Relaxed surfaces of ScHf4TaGe4 (P4/m)

Miller indices refer to the conventional cell with roughly a = 7.0 Å, c = 3.7 Å. A slab's termination, or an adsorbate's site, needn't be the most stable one. Unless it was free, the lattice is the bulk crystal's, which may come from another functional.

A (100) slab with Ge4Hf2Sc2Ta beyond the crystal's formula (Ge8Hf6Sc3Ta2), relaxed in r2SCAN:
19
Lattice="3.7402 0 0 0 7.02 0 0 0 27.2217" pbc="T T F"
Ge 0 2.658 7.527
Sc 1.87 4.518 7.889
Hf 1.87 1.309 8.933
Ge 0 6.087 9.091
Ta 0 3.503 10.161
Ge 0 0.887 10.993
Hf 1.87 5.75 11.205
Hf 1.87 2.358 12.343
Ge 0 4.45 12.714
Sc 0 0 13.611
Ge 0 2.57 14.508
Hf 1.87 4.662 14.879
Hf 1.87 1.27 16.017
Ge 0 6.133 16.229
Ta 0 3.517 17.061
Ge 0 0.933 18.131
Hf 1.87 5.711 18.289
Sc 1.87 2.502 19.333
Ge 0 4.362 19.695

A (100) slab with Ge4Hf2ScTa beyond the crystal's formula (Ge16Hf14Sc4Ta4), relaxed in r2SCAN:
38
Lattice="7.02 0 0 0 7.4804 0 0 0 27.2217" pbc="T T F"
Ge 2.629 0.004 7.517
Ge 2.629 3.736 7.517
Sc 4.499 1.87 7.898
Hf 4.428 5.61 8.022
Hf 1.303 1.87 8.935
Hf 1.261 5.61 8.925
Ge 6.079 0.004 9.072
Ge 6.079 3.736 9.072
Ta 3.492 3.765 10.164
Ta 3.492 7.456 10.164
Ge 0.879 3.741 10.996
Ge 0.879 7.479 10.996
Hf 5.748 1.87 11.195
Hf 5.747 5.61 11.214
Hf 2.365 1.87 12.336
Hf 2.345 5.61 12.357
Ge 4.45 0.001 12.716
Ge 4.45 3.739 12.716
Sc 0 0 13.611
Sc 0 3.74 13.611
Ge 2.57 3.741 14.506
Ge 2.57 7.479 14.506
Hf 4.675 1.87 14.865
Hf 4.655 5.61 14.886
Hf 1.273 1.87 16.008
Hf 1.272 5.61 16.027
Ge 6.141 0.001 16.226
Ge 6.141 3.739 16.226
Ta 3.528 0.025 17.058
Ta 3.528 3.715 17.058
Ge 0.941 3.745 18.15
Ge 0.941 7.476 18.15
Hf 5.759 1.87 18.297
Hf 5.717 5.61 18.287
Hf 2.592 1.87 19.2
Sc 2.521 5.61 19.323
Ge 4.391 3.744 19.705
Ge 4.391 7.477 19.705

A (100) slab with Ge4Hf2Sc3 beyond the crystal's formula (Ge8Hf6Sc4Ta, net moment 0.7 μB), relaxed in r2SCAN:
19
Lattice="3.7402 0 0 0 7.02 0 0 0 27.1744" pbc="T T F"
Ge 0 0.849 7.468
Sc 1.87 5.969 7.786
Hf 1.87 2.273 8.853
Ge 0 4.426 9.114
Sc 0 7.006 10.098
Ge 0 2.587 10.979
Hf 1.87 4.633 11.349
Hf 1.87 1.267 12.451
Ge 0 6.104 12.663
Ta 0 3.51 13.587
Ge 0 0.916 14.512
Hf 1.87 5.753 14.723
Hf 1.87 2.387 15.825
Ge 0 4.432 16.196
Sc 0 0.014 17.076
Ge 0 2.594 18.061
Hf 1.87 4.747 18.321
Sc 1.87 1.051 19.388
Ge 0 6.171 19.707

A (100) slab with Ge4Hf4Ta beyond the crystal's formula (Ge8Hf8ScTa2, net moment 0.3 μB), relaxed in r2SCAN:
19
Lattice="3.7402 0 0 0 7.02 0 0 0 27.2217" pbc="T T F"
Ge 0 2.593 7.508
Hf 1.87 4.404 8.049
Hf 1.87 1.251 8.929
Ge 0 6.075 9.053
Ta 0 3.477 10.165
Ge 0 0.87 10.997
Hf 1.87 5.746 11.208
Hf 1.87 2.35 12.348
Ge 0 4.449 12.716
Sc 0 0 13.611
Ge 0 2.571 14.506
Hf 1.87 4.67 14.874
Hf 1.87 1.274 16.014
Ge 0 6.15 16.224
Ta 0 3.543 17.056
Ge 0 0.945 18.169
Hf 1.87 5.769 18.293
Hf 1.87 2.616 19.172
Ge 0 4.427 19.714
